Relaxed structures: amorphous SiO2/HfO2 with an oxide layer of 75% V and 25% Ag

Each slab has the added oxide between SiO2 below and HfO2 above. Learned potentials melted, quenched and relaxed it. DFT then relaxed only its middle, for up to 12 steps.

A slab (Ag2Hf24O112Si24V6), relaxed in r2SCAN:
168
Lattice="10.5 0 0 0 10.5 0 0 0 30" pbc="T T F"
O 1.678 7.81 5.332
O 2.26 10.498 5.565
O 1.025 2.388 5.774
O 1.518 5.007 5.83
O 9.948 6.637 5.797
O 4.038 8.484 5.984
O 7.526 5.428 6.103
Si 1.042 6.544 6.113
Si 2.509 8.99 6.09
Si 2.102 1.363 6.44
O 3.497 2.172 6.43
O 5.747 3.474 6.505
Si 0.705 3.779 6.549
O 9.637 4.157 6.523
O 5.216 6.1 6.465
O 5.687 0.768 6.59
Si 9.001 5.64 6.651
Si 4.978 2.168 7.044
Si 6.244 4.941 6.95
Si 4.938 7.596 6.992
O 6.199 8.6 7.264
O 2.074 9.091 7.642
O 1.365 6.654 7.712
Si 6.011 10.142 7.731
O 1.629 1.094 7.988
O 8.922 6.267 8.143
O 0.963 3.523 8.152
O 7.383 0.137 8.399
O 9.574 1.588 8.448
O 4.189 7.248 8.361
O 6.573 4.87 8.557
Si 1.471 7.997 8.638
O 4.911 2.234 8.687
Si 0.591 2.062 8.792
O 4.709 10.22 8.757
O 10.448 8.305 9.065
Si 8.236 1.189 9.267
Si 9.474 7.051 9.442
O 7.47 2.583 9.459
Si 4.576 1.011 9.748
Si 6.929 4.019 9.897
Si 3.858 7.303 9.927
O 2.336 7.844 9.988
O 0.828 2.049 10.362
O 10.265 5.938 10.358
O 8.314 7.705 10.377
O 3.937 5.84 10.537
O 3.187 1.012 10.605
O 8.697 0.557 10.673
O 2.983 3.535 10.847
O 5.627 3.867 10.836
O 8.029 4.732 10.829
O 4.83 8.195 10.837
O 5.713 0.971 10.9
Si 2.208 2.18 11.189
Si 4.211 4.462 11.274
Si 9.396 5.223 11.547
Si 8.339 7.846 12.012
O 10.139 3.965 12.226
Si 8.769 0.313 12.264
Si 5.253 8.275 12.396
Si 5.767 0.709 12.501
O 6.805 7.921 12.503
O 9.113 9.219 12.468
O 9.036 6.47 12.561
O 1.682 2.241 12.715
O 4.975 9.81 12.818
O 7.314 0.573 12.902
O 4.22 4.64 12.888
O 9.763 1.374 12.988
Si 0.168 2.723 13.17
O 5.051 1.804 13.43
O 4.256 7.402 13.371
V 3.794 5.791 14.125
Ag 2.886 9.281 14.262
O 2.11 5.634 14.515
O 0.217 3.353 14.657
O 6.823 6.585 14.796
V 4.644 1.242 15.132
O 3.07 0.789 15.178
O 4.6 5.385 15.439
O 5.733 10.341 15.482
V 1.281 4.44 15.674
O 2.424 3.523 16.227
O 4.933 2.379 16.277
V 6.593 6.936 16.318
O 2.379 8.534 16.33
O 7.477 8.472 16.54
Ag 6.343 3.84 16.727
O 4.926 7.69 16.684
O 0.656 5.279 17.029
V 6.454 9.813 17.028
O 7.409 5.683 17.209
O 7.552 0.522 17.258
V 3.536 8.503 17.448
O 4.499 10.061 17.602
O 3.116 7.254 18.672
O 6.501 9.397 18.876
O 9.443 6.854 19.001
O 2.438 9.651 18.998
O 9.597 1.643 19.073
O 2.417 1.718 19.053
O 5.919 4.338 19.135
O 9.424 4.348 19.065
Hf 0.56 5.547 19.107
O 5.995 6.855 19.133
O 5.962 1.454 19.218
O 2.533 4.669 19.176
O 9.604 9.667 19.163
Hf 7.878 0.474 19.404
Hf 4.106 0.606 19.382
Hf 7.748 5.7 19.359
Hf 0.743 0.504 19.514
Hf 4.337 5.687 19.524
O 0.946 7.152 20.43
Hf 9.581 8.239 20.534
Hf 6.002 2.978 20.634
Hf 9.502 3.051 20.619
Hf 2.461 3.156 20.596
Hf 2.582 8.317 20.577
Hf 6.105 8.286 20.592
O 7.806 7.165 20.845
O 7.791 1.922 20.857
O 4.166 2.003 20.881
O 4.254 7.153 20.95
O 4.333 9.726 20.891
O 0.769 1.914 20.954
O 7.745 4.444 21.038
O 0.693 4.458 20.971
O 4.262 4.458 21.113
O 0.847 9.666 21.071
O 7.757 9.699 21.053
O 2.523 3.308 22.723
O 6.025 3.308 22.724
O 9.525 3.309 22.726
O 2.525 8.558 22.712
O 6.022 8.56 22.713
O 9.525 8.563 22.711
O 2.523 0.584 22.907
O 6.024 0.584 22.91
O 9.524 0.589 22.908
O 2.525 5.831 22.918
O 6.025 5.832 22.916
O 9.525 5.834 22.906
Hf 0.773 4.717 23.207
Hf 4.274 4.718 23.208
Hf 7.775 4.717 23.208
Hf 0.773 9.969 23.194
Hf 4.273 9.968 23.192
Hf 7.774 9.971 23.193
Hf 2.524 2.05 24.302
Hf 6.024 2.05 24.305
Hf 9.524 2.05 24.306
Hf 2.525 7.306 24.299
Hf 6.025 7.307 24.299
Hf 9.525 7.305 24.293
O 0.774 0.901 24.725
O 4.272 0.901 24.723
O 7.774 0.901 24.727
O 0.775 3.343 24.679
O 4.273 3.343 24.677
O 7.773 3.343 24.681
O 0.769 6.156 24.728
O 4.275 6.156 24.731
O 7.778 6.157 24.728
O 0.773 8.596 24.665
O 4.272 8.597 24.666
O 7.771 8.596 24.662

A slab (Ag2Hf24O112Si24V6), relaxed in r2SCAN:
168
Lattice="10.5 0 0 0 10.5 0 0 0 30" pbc="T T F"
O 8.34 2.939 5.418
O 9.342 5.638 5.658
O 2.795 9.296 5.849
O 4.373 0.968 6.006
O 0.444 3.66 6.016
O 0.24 7.899 5.982
Si 9.357 4.074 6.104
O 2.63 5.498 6.123
O 7.881 7.636 6.379
O 5.598 9.187 6.429
O 5.832 3.13 6.547
Si 9.432 7.019 6.525
O 2.979 3.093 6.623
Si 4.148 9.952 6.554
Si 1.805 4.212 6.748
O 5.072 6.774 6.716
Si 1.552 8.604 6.721
Si 7.42 2.819 6.827
Si 4.413 2.364 6.855
Si 6.339 7.835 6.993
Si 3.541 6.37 7.171
O 8.438 3.956 7.502
O 2.469 7.542 7.586
O 0.802 9.751 7.585
O 7.462 1.465 7.76
O 9.897 6.681 8.066
O 3.784 10.035 8.146
O 1.189 4.68 8.205
O 4.423 2.023 8.443
O 3.766 5.393 8.446
O 6.7 7.83 8.57
Si 0.62 0.262 8.824
O 9.77 1.144 8.811
O 1.883 1.278 8.825
Si 3.447 0.871 9.008
Si 0.252 5.694 9.066
Si 8.202 1.289 9.214
O 1.076 6.869 9.79
O 7.77 2.629 9.997
O 9.75 4.93 10.034
Si 4.104 5.438 10.119
Si 6.671 7.295 10.127
O 5.56 6.12 10.207
O 0.796 9.869 10.152
O 8.033 0.057 10.293
O 3.763 0.567 10.528
O 8.097 6.774 10.725
O 4.283 4.033 10.961
O 3.018 6.164 11.144
O 6.053 8.477 11.086
Si 1.49 6.729 11.324
Si 9.144 5.64 11.433
Si 7.741 2.899 11.593
Si 0.899 9.636 11.72
Si 8.503 0.148 11.879
O 8.332 4.318 11.976
O 0.254 5.916 12.006
O 1.512 8.186 12.049
Si 3.514 0.634 12.095
O 6.226 2.723 12.127
O 8.646 1.714 12.252
O 9.898 9.899 12.279
Si 4.749 3.325 12.363
O 1.983 0.149 12.454
Si 5.945 9.231 12.502
O 3.688 2.123 12.658
O 4.631 10.161 12.7
O 7.322 10.023 12.761
O 8.689 6.339 13.155
O 4.802 4.121 13.781
O 5.776 8.271 13.784
O 0.241 1.905 14.189
V 9.312 5.903 14.618
O 0.407 6.496 14.665
Ag 1.176 10.287 14.697
O 9.376 4.19 14.991
O 3.088 7.724 14.98
V 4.782 7.796 15.134
O 5.312 6.195 15.168
Si 4.62 4.715 15.286
V 9.895 2.499 15.415
O 10.052 9.109 15.486
O 8.406 1.609 15.629
O 3.023 4.879 15.571
O 8.426 6.832 15.808
O 7.421 9.647 15.843
Hf 1.805 6.444 16.044
V 8.729 8.543 16.228
O 5.309 4.208 16.628
O 5.137 8.476 16.607
O 5.948 1.342 16.75
Ag 2.403 2.968 16.721
V 7.433 0.642 16.78
O 0.368 2.042 16.795
O 0.572 5.046 17.128
O 1.352 7.74 17.367
O 8.92 8.746 17.898
O 8.583 0.834 18.152
O 3.91 6.531 18.399
O 6.45 6.56 18.449
O 6.505 10.066 18.387
O 3.85 2.858 18.468
O 9.186 3.444 18.49
Hf 5.328 4.824 18.598
O 9.288 6.344 18.572
O 3.93 10.108 18.616
O 6.381 3.047 18.723
V 10.318 4.85 18.652
Hf 5.293 8.319 18.723
O 0.719 10.116 18.772
Hf 5.29 1.287 18.884
Hf 0.036 1.569 18.864
Hf 0.179 8.052 18.943
O 1.029 3.467 19.209
O 1.035 6.018 19.537
Hf 7.845 6.555 20.046
Hf 2.535 10.099 20.047
Hf 7.934 10.097 19.951
Hf 2.758 2.984 20.123
Hf 7.853 3.143 20.095
Hf 2.833 6.642 20.095
O 6.786 8.377 20.177
O 6.752 1.207 20.346
O 1.555 1.35 20.27
O 6.683 4.884 20.28
O 1.634 8.319 20.327
O 3.864 4.798 20.419
O 9.313 1.387 20.49
O 4.13 8.269 20.472
O 9.296 8.368 20.499
O 4.051 1.351 20.564
O 9.239 4.811 20.563
O 2.888 3.084 22.188
O 8.139 3.084 22.179
O 2.889 6.583 22.19
O 8.14 6.584 22.178
O 2.888 10.086 22.189
O 8.139 10.085 22.179
O 0.166 3.081 22.379
O 5.414 3.08 22.384
O 0.167 6.582 22.377
O 5.414 6.579 22.382
O 0.165 10.08 22.38
O 5.414 10.08 22.384
Hf 4.301 1.33 22.676
Hf 9.553 1.33 22.664
Hf 4.301 4.83 22.675
Hf 9.553 4.831 22.663
Hf 4.302 8.33 22.674
Hf 9.553 8.33 22.663
Hf 1.636 3.079 23.771
Hf 6.89 3.079 23.766
Hf 1.635 6.58 23.771
Hf 6.89 6.579 23.765
Hf 1.636 10.079 23.772
Hf 6.89 10.079 23.766
O 2.93 1.333 24.148
O 8.183 1.333 24.136
O 2.93 4.83 24.147
O 8.183 4.832 24.134
O 2.931 8.332 24.145
O 8.182 8.331 24.133
O 0.489 1.33 24.192
O 5.743 1.329 24.197
O 0.489 4.831 24.193
O 5.743 4.83 24.197
O 0.488 8.329 24.194
O 5.742 8.329 24.197

A slab (Ag2Hf24O112Si24V6), relaxed in r2SCAN:
168
Lattice="10.5 0 0 0 10.5 0 0 0 30" pbc="T T F"
O 6.88 1.986 5.48
O 9.453 3.037 5.47
O 0.9 5.006 5.573
O 8.8 5.603 5.694
O 7.811 8.13 5.715
O 8.746 0.333 5.853
O 3.539 5.602 5.871
O 6.226 5.941 5.973
O 4.389 0.881 6.132
Si 8.409 1.913 6.056
Si 9.922 4.499 6.09
O 1.839 7.519 6.084
O 4.967 3.49 6.179
Si 2.026 5.938 6.337
Si 7.684 6.596 6.316
Si 5.539 1.998 6.403
O 10.185 8.838 6.402
O 2.057 10.131 6.384
Si 4.941 5.082 6.489
Si 8.664 9.329 6.463
Si 1.22 8.806 6.827
Si 3.386 0.126 7.174
O 8.416 2.32 7.627
O 10.035 4.465 7.718
O 5.978 1.661 7.949
O 1.813 5.718 7.938
O 7.998 6.759 7.931
O 3.985 9.291 7.86
O 8.048 9.364 7.983
O 4.933 5.23 8.093
O 3.024 1.074 8.417
O 1.264 8.725 8.448
O 1.68 3.224 8.516
Si 0.859 4.606 8.633
O 5.887 7.891 8.642
Si 7.259 2.281 8.742
Si 7.469 8.053 8.783
Si 4.512 8.521 9.161
Si 2.836 2.408 9.288
O 6.794 3.737 9.284
Si 5.308 4.356 9.378
O 4.228 3.171 9.471
O 9.859 10.278 9.496
O 3.567 7.29 9.671
Si 0.635 9.321 9.792
O 7.848 1.486 9.994
O 0.459 4.878 10.169
O 7.828 8.111 10.353
O 4.782 9.383 10.521
Si 9.092 0.685 10.613
O 5.168 5.343 10.643
O 1.663 10.25 10.622
O 2.378 2.173 10.826
O 0.232 8.111 10.761
Si 3.896 6.305 10.923
O 10.289 1.571 11.262
O 2.668 5.394 11.373
Si 1.336 1.121 11.459
Si 1.097 5.024 11.661
O 8.433 10.277 11.757
Si 7.881 8.767 11.855
Si 4.843 8.833 12.064
O 4.331 7.264 12.166
Si 0.072 7.795 12.348
O 0.426 6.25 12.47
O 6.396 8.79 12.51
O 0.953 3.808 12.676
O 9.004 7.992 12.735
O 3.726 9.602 12.918
O 1.711 0.759 12.989
O 1.141 8.689 13.196
Ag 3.904 2.021 13.499
Si 2.248 9.826 13.575
O 5.733 0.791 14.113
Ag 3.459 6.395 14.201
Hf 0.68 4.093 14.681
O 9.135 5.007 14.657
O 6.966 3.108 14.818
O 2.454 3.021 14.899
O 2.513 9.965 15.14
O 1.458 5.923 15.151
O 10.037 2.635 15.361
V 7.715 4.574 15.432
O 6.417 5.78 15.357
V 6.116 1.653 15.46
O 4.574 2.083 16.183
O 4.047 4.737 16.232
O 3.99 7.326 16.306
V 3.307 3.311 16.48
O 6.972 0.816 16.631
V 5.515 6.66 16.673
O 1.355 3.922 16.915
O 6.581 7.893 16.918
V 2.078 9.873 16.88
Hf 1.813 6.543 17.016
O 8.006 4.293 17.052
O 1.201 8.426 17.074
O 0.965 0.623 17.237
Hf 10.429 2.286 17.226
O 3.3 9.897 17.943
O 3.245 3.017 18.259
O 0.422 5.975 18.34
O 5.614 5.999 18.332
O 8.835 1.927 18.356
O 2.993 5.935 18.477
O 8.433 9.67 18.625
O 6.072 2.705 18.681
Hf 7.043 0.842 18.803
O 5.835 9.701 18.779
Hf 7.132 4.443 19.026
O 8.166 6.222 18.954
Hf 7.16 8.062 19.035
O 0.416 2.856 19.125
Hf 1.781 4.38 19.126
Hf 4.435 2.624 20.081
Hf 4.28 6.292 20.125
Hf 9.864 6.403 20.104
Hf 4.268 9.792 20.095
O 3.299 1.021 20.155
V 9.541 2.284 20.227
O 8.65 3.841 20.192
O 3.349 8.035 20.166
Hf 9.735 9.652 20.202
O 0.501 8.079 20.438
O 8.37 1.004 20.497
O 3.311 4.385 20.455
O 5.844 7.768 20.528
O 0.307 0.942 20.601
O 5.806 1.003 20.565
O 5.867 4.606 20.557
O 8.513 8.074 20.559
O 0.62 4.865 20.663
O 4.616 2.747 22.232
O 9.865 2.743 22.223
O 4.616 6.247 22.23
O 9.864 6.246 22.224
O 4.617 9.75 22.231
O 9.866 9.747 22.227
O 1.896 2.749 22.419
O 7.145 2.75 22.425
O 1.895 6.247 22.423
O 7.145 6.251 22.431
O 1.897 9.746 22.422
O 7.147 9.752 22.426
Hf 0.781 0.997 22.704
Hf 6.031 1 22.715
Hf 0.783 4.496 22.705
Hf 6.033 4.5 22.715
Hf 0.783 7.997 22.707
Hf 6.034 8.001 22.713
Hf 3.367 2.747 23.814
Hf 8.621 2.747 23.812
Hf 3.37 6.246 23.815
Hf 8.623 6.247 23.815
Hf 3.369 9.747 23.814
Hf 8.62 9.749 23.814
O 2.224 1 24.23
O 4.667 0.997 24.191
O 7.476 1.001 24.239
O 9.919 0.998 24.184
O 2.224 4.497 24.236
O 4.668 4.498 24.19
O 7.478 4.498 24.241
O 9.919 4.495 24.18
O 2.225 7.998 24.237
O 4.667 7.997 24.187
O 7.477 8.003 24.241
O 9.919 7.992 24.183

A slab (Ag2Hf24O112Si24V6), relaxed in r2SCAN:
168
Lattice="10.5 0 0 0 10.5 0 0 0 30" pbc="T T F"
O 8.882 0.385 5.279
O 0.942 1.291 5.372
O 3.593 0.827 5.506
O 0.524 9.231 5.501
O 6.196 0.616 5.591
O 0.556 6.672 5.733
Si 10.387 0.167 5.858
O 2.601 3.229 6.014
Si 7.65 1.052 6.124
Si 2.325 1.642 6.115
O 7.774 2.646 6.072
O 9.667 4.363 6.23
O 2.803 8.039 6.237
O 5.389 7.23 6.421
Si 1.197 8.036 6.354
Si 4.857 0.524 6.489
O 7.023 5.058 6.494
O 4.294 5.002 6.825
Si 0.125 5.529 6.799
Si 8.195 3.984 6.851
Si 5.708 5.776 7.082
Si 4.173 8.086 7.098
Si 2.924 4.26 7.229
O 4.696 9.592 7.19
O 10.269 0.291 7.469
O 1.544 5.079 7.459
O 7.701 0.554 7.676
O 2.305 1.253 7.718
O 4.858 1.587 7.747
O 9.619 6.216 7.893
O 0.794 8.129 7.951
O 8.339 3.732 8.447
O 8.791 8.791 8.373
Si 8.999 10.402 8.379
Si 3.509 1.893 8.624
O 3.242 3.494 8.634
O 3.883 7.493 8.592
Si 9.894 7.629 8.629
O 5.988 5.991 8.67
Si 5.033 6.948 9.593
O 9.601 0.205 9.826
Si 8.408 3.587 10.048
O 5.93 8.19 10.111
O 3.583 1.506 10.212
O 10.072 7.39 10.201
O 9.93 4.029 10.385
O 8.075 2.063 10.457
O 4.194 6.181 10.757
O 7.323 4.331 11.043
Si 8.735 0.725 11.068
O 1.659 5.226 11.162
O 7.551 10.117 11.239
Si 6.814 8.684 11.371
O 5.686 2.313 11.585
Si 4.185 1.722 11.716
Si 0.217 4.634 11.658
Si 2.862 6.184 11.675
Si 9.451 7.306 11.683
O 7.868 7.509 11.679
O 2.34 7.673 12.037
O 9.743 1.034 12.258
Si 6.712 3.394 12.269
O 9.796 5.838 12.267
O 4.071 0.286 12.475
O 10.146 8.435 12.618
O 5.806 8.793 12.604
O 3.469 2.825 12.751
O 0.337 3.531 12.809
O 3.312 5.58 13.134
O 5.681 4.304 13.246
O 7.83 2.891 13.304
V 1.212 8.079 13.385
Si 5.149 10.016 13.412
O 6.219 0.696 13.73
V 10.308 2.023 13.674
V 4.038 4.167 13.745
O 1.189 1.381 14.009
O 0.999 6.785 14.303
O 1.705 9.343 14.397
Ag 8.62 4.717 14.493
O 9.077 0.905 14.671
O 4.643 9.219 14.729
V 7.402 1.164 14.95
O 10.142 3.063 15.376
O 3.8 4.243 15.403
O 6.372 7.115 15.495
Si 5.106 8.041 15.825
O 6.945 2.503 15.918
O 7.186 10.308 15.933
O 3.414 0.588 16.034
O 9.079 6.345 15.987
O 3.62 7.416 16
Ag 9.953 9.838 16.146
Hf 2.639 9.224 16.208
O 0.773 4.926 16.54
O 0.802 8.112 16.644
V 0.145 6.451 16.759
O 0.586 1.234 16.866
V 0.447 2.84 16.89
Hf 7.263 6.447 17.176
O 5.31 8.883 17.213
Hf 3.735 5.024 17.492
O 4.81 3.243 17.739
O 5.412 5.937 17.733
Hf 3.674 1.426 17.754
O 2.206 3.048 17.77
O 7.819 4.565 17.817
O 8.111 1.165 17.913
Hf 6.759 2.774 17.936
O 7.951 8.211 17.871
Hf 6.829 9.982 17.933
O 2.251 6.299 17.968
O 2.443 10.055 18.079
O 5.573 0.977 18.33
O 10.073 3.025 18.494
O 9.96 6.415 18.457
O 10.132 9.917 19.008
Hf 9.078 4.718 19.531
Hf 9.259 1.163 19.571
Hf 9.138 8.183 19.589
O 3.294 4.692 19.696
O 3.222 1.405 19.786
Hf 1.763 3.057 19.849
Hf 1.853 6.477 19.844
Hf 1.635 9.837 19.848
O 7.768 2.948 19.869
O 3.079 8.201 19.95
O 7.694 9.905 19.889
O 7.894 6.415 19.957
O 0.703 1.346 20.206
O 0.595 4.739 20.168
O 0.579 8.027 20.234
O 5.229 2.961 21.096
O 5.224 6.471 21.097
O 5.182 9.964 21.11
Hf 4.23 1.215 21.629
O 8.658 1.179 21.551
O 8.654 4.627 21.562
Hf 4.265 4.717 21.646
Hf 4.22 8.207 21.632
O 8.638 8.248 21.581
O 2.723 3.033 21.68
O 2.773 6.367 21.714
O 2.679 10.049 21.674
Hf 7.143 2.96 21.946
Hf 7.143 6.463 21.946
Hf 7.143 9.961 21.949
O 6.253 1.211 22.571
O 0.228 2.951 22.603
O 6.255 4.711 22.564
O 0.227 6.457 22.605
O 6.252 8.211 22.573
O 0.227 9.955 22.614
Hf 9.665 1.209 23.319
Hf 9.667 4.709 23.306
Hf 9.665 8.209 23.315
O 3.305 1.207 23.492
Hf 1.979 2.956 23.539
O 3.307 4.711 23.491
Hf 1.98 6.458 23.541
O 3.309 8.209 23.502
Hf 1.98 9.955 23.544
O 8.451 2.959 23.666
O 8.449 6.453 23.661
O 8.448 9.955 23.672
O 0.94 1.209 24.388
O 0.94 4.704 24.379
O 0.939 8.204 24.386

A slab (Ag2Hf24O112Si24V6), relaxed in r2SCAN:
168
Lattice="10.5 0 0 0 10.5 0 0 0 30" pbc="T T F"
O 8.595 2.858 5.402
O 0.786 3.398 5.578
O 10.207 0.818 5.666
O 5.875 2.416 5.723
O 2.65 5.409 5.74
O 3.262 2.797 5.876
O 3.583 8.041 5.95
O 1.741 9.798 5.942
Si 10.053 2.413 6.004
O 4.184 0.282 6.162
Si 7.246 3.088 6.303
Si 2.167 3.931 6.281
Si 4.482 1.883 6.407
O 9.866 8.601 6.36
O 5.073 6.066 6.514
Si 3.209 9.513 6.537
Si 0.245 10.005 6.476
O 7.181 4.684 6.585
Si 3.532 6.531 6.554
O 7.477 7.368 6.551
Si 6.567 6.095 7.088
Si 8.673 8.107 7.384
O 10.048 2.59 7.614
O 7.49 2.323 7.712
O 2.063 4.099 7.915
O 4.572 2.184 7.996
O 2.935 6.519 8.074
O 3.147 9.309 8.14
O 0.291 10.341 8.066
O 8.343 9.506 8.179
Si 8.811 2.454 8.634
O 6.499 6.269 8.709
O 8.938 7.068 8.653
Si 2.335 5.307 8.986
Si 9.527 10.202 9.076
O 9 1.153 9.541
Si 4.797 1.631 9.504
O 8.852 3.775 9.539
Si 7.662 6.817 9.701
Si 3.408 9.417 9.697
O 4.575 0.042 9.755
O 0.983 5.697 9.766
O 6.289 1.988 10.037
O 3.441 4.978 10.156
O 7.326 8.239 10.405
O 1.989 9.65 10.428
O 3.99 8.117 10.463
O 9.918 9.509 10.473
O 3.758 2.257 10.575
O 7.755 5.686 10.855
Si 8.598 4.301 11.041
Si 0.736 9.114 11.329
Si 0.648 5.916 11.355
Si 6.885 1.76 11.538
O 0.541 7.521 11.545
O 7.433 0.225 11.659
O 9.955 4.878 11.723
O 7.892 3.033 11.816
Si 3.439 5.126 11.78
Si 7.192 9.115 11.766
Si 4.333 8.005 12.049
Si 4.029 2.204 12.185
O 1.927 5.461 12.231
O 4.342 6.393 12.307
O 5.689 8.825 12.315
O 5.59 1.841 12.538
O 3.865 3.779 12.576
O 0.966 9.887 12.75
O 3.109 1.028 12.816
O 8.155 8.472 12.907
O 3.251 8.764 13.02
Si 2.434 10.164 13.435
O 0.126 6.498 14.178
O 6.117 6.955 14.416
O 1.752 3.594 14.498
V 7.392 8.191 14.504
Ag 2.309 6.749 14.566
O 8.133 2.296 14.995
O 6.787 9.595 14.976
O 2.407 10.294 15.039
Ag 6.124 1.249 15.176
O 3.974 2.31 15.402
O 6.394 4.34 15.397
O 3.716 5.209 15.5
V 5.468 5.685 15.516
V 9.819 6.377 15.594
O 8.612 7.738 15.634
V 2.808 3.586 15.672
O 8.886 4.929 15.655
V 8.136 3.339 16.222
Hf 3.27 0.765 16.572
O 0.439 6.543 16.839
O 4.921 10.308 16.896
O 1.996 2.734 17.001
O 5.746 6.375 16.973
O 9.451 2.892 17.154
O 6.718 2.708 17.398
O 2.435 0.485 18.357
Hf 0.554 3.215 18.602
O 1.863 4.862 18.594
O 7.013 8.216 18.625
O 4.67 4.418 18.678
O 9.856 4.884 18.735
O 1.863 8.245 18.692
Hf 5.689 9.811 18.72
O 4.978 1.518 18.827
O 7.057 4.8 18.811
O 4.538 8.139 18.751
O 9.876 8.351 18.767
O 10.273 1.201 18.857
V 5.942 3.115 18.879
Hf 0.662 6.55 18.978
Hf 5.927 6.504 19.058
Hf 0.764 9.91 19.166
O 7.438 10.342 19.759
O 2.062 2.802 20.026
O 7.256 2.745 20.063
Hf 8.444 8.354 20.124
Hf 3.381 1.254 20.2
Hf 8.755 1.29 20.232
Hf 3.208 4.639 20.157
Hf 8.515 4.839 20.212
Hf 3.196 8.181 20.237
O 2.098 6.454 20.482
O 7.373 6.602 20.496
O 4.66 9.993 20.546
O 9.818 3.102 20.601
O 4.602 6.383 20.629
O 9.855 6.538 20.648
O 2.079 10.003 20.645
O 4.538 3.015 20.743
O 9.819 9.996 20.729
O 3.451 1.253 22.328
O 8.701 1.259 22.322
O 3.447 4.756 22.326
O 8.696 4.758 22.323
O 3.449 8.257 22.328
O 8.699 8.25 22.325
O 0.727 1.252 22.524
O 5.978 1.253 22.515
O 0.725 4.753 22.528
O 5.974 4.753 22.516
O 0.726 8.247 22.527
O 5.976 8.254 22.517
Hf 4.861 3.002 22.806
Hf 10.112 3.002 22.809
Hf 4.86 6.503 22.805
Hf 10.11 6.5 22.815
Hf 4.86 10.003 22.81
Hf 10.114 10 22.809
Hf 2.197 1.25 23.913
Hf 7.448 1.253 23.905
Hf 2.199 4.751 23.914
Hf 7.444 4.752 23.907
Hf 2.198 8.249 23.916
Hf 7.445 8.252 23.907
O 1.049 3.001 24.34
O 3.491 3.002 24.279
O 6.297 3.003 24.333
O 8.739 3.005 24.278
O 1.051 6.5 24.346
O 3.494 6.503 24.282
O 6.298 6.503 24.331
O 8.739 6.502 24.287
O 1.049 9.999 24.338
O 3.491 10.005 24.285
O 6.299 10.003 24.333
O 8.739 10.006 24.276
